Relaxed crystal structures

SrTa2O6 (Pbcn), relaxed in HSE06:
{"group": "Pbcn", "cell": {"a": 15.459, "b": 5.955, "c": 5.281}, "sites": [["Sr", "4c", 0, 0.2232, 0.25], ["Ta", "8d", 0.1691, 0.3232, 0.6985], ["O", "8d", 0.0932, 0.1112, 0.6128], ["O", "8d", 0.1069, 0.4371, 0.9907], ["O", "8d", 0.2433, 0.3526, 0.3773]]}

MgTa2O6 (Pbcn), relaxed in HSE06:
{"group": "Pbcn", "cell": {"a": 14.207, "b": 5.715, "c": 5.037}, "sites": [["Mg", "4c", 0, 0.1603, 0.25], ["Ta", "8d", 0.16, 0.3223, 0.7402], ["O", "8d", 0.0794, 0.117, 0.5904], ["O", "8d", 0.097, 0.3956, 0.069], ["O", "8d", 0.2441, 0.3739, 0.4156]]}

CaNb2O6 (Pbcn), relaxed in PBEsol:
{"group": "Pbcn", "cell": {"a": 14.955, "b": 5.763, "c": 5.192}, "sites": [["Ca", "4c", 0, 0.2209, 0.25], ["Nb", "8d", 0.1652, 0.3146, 0.7008], ["O", "8d", 0.088, 0.0985, 0.5947], ["O", "8d", 0.0997, 0.4292, 0.994], ["O", "8d", 0.2427, 0.361, 0.3764]]}
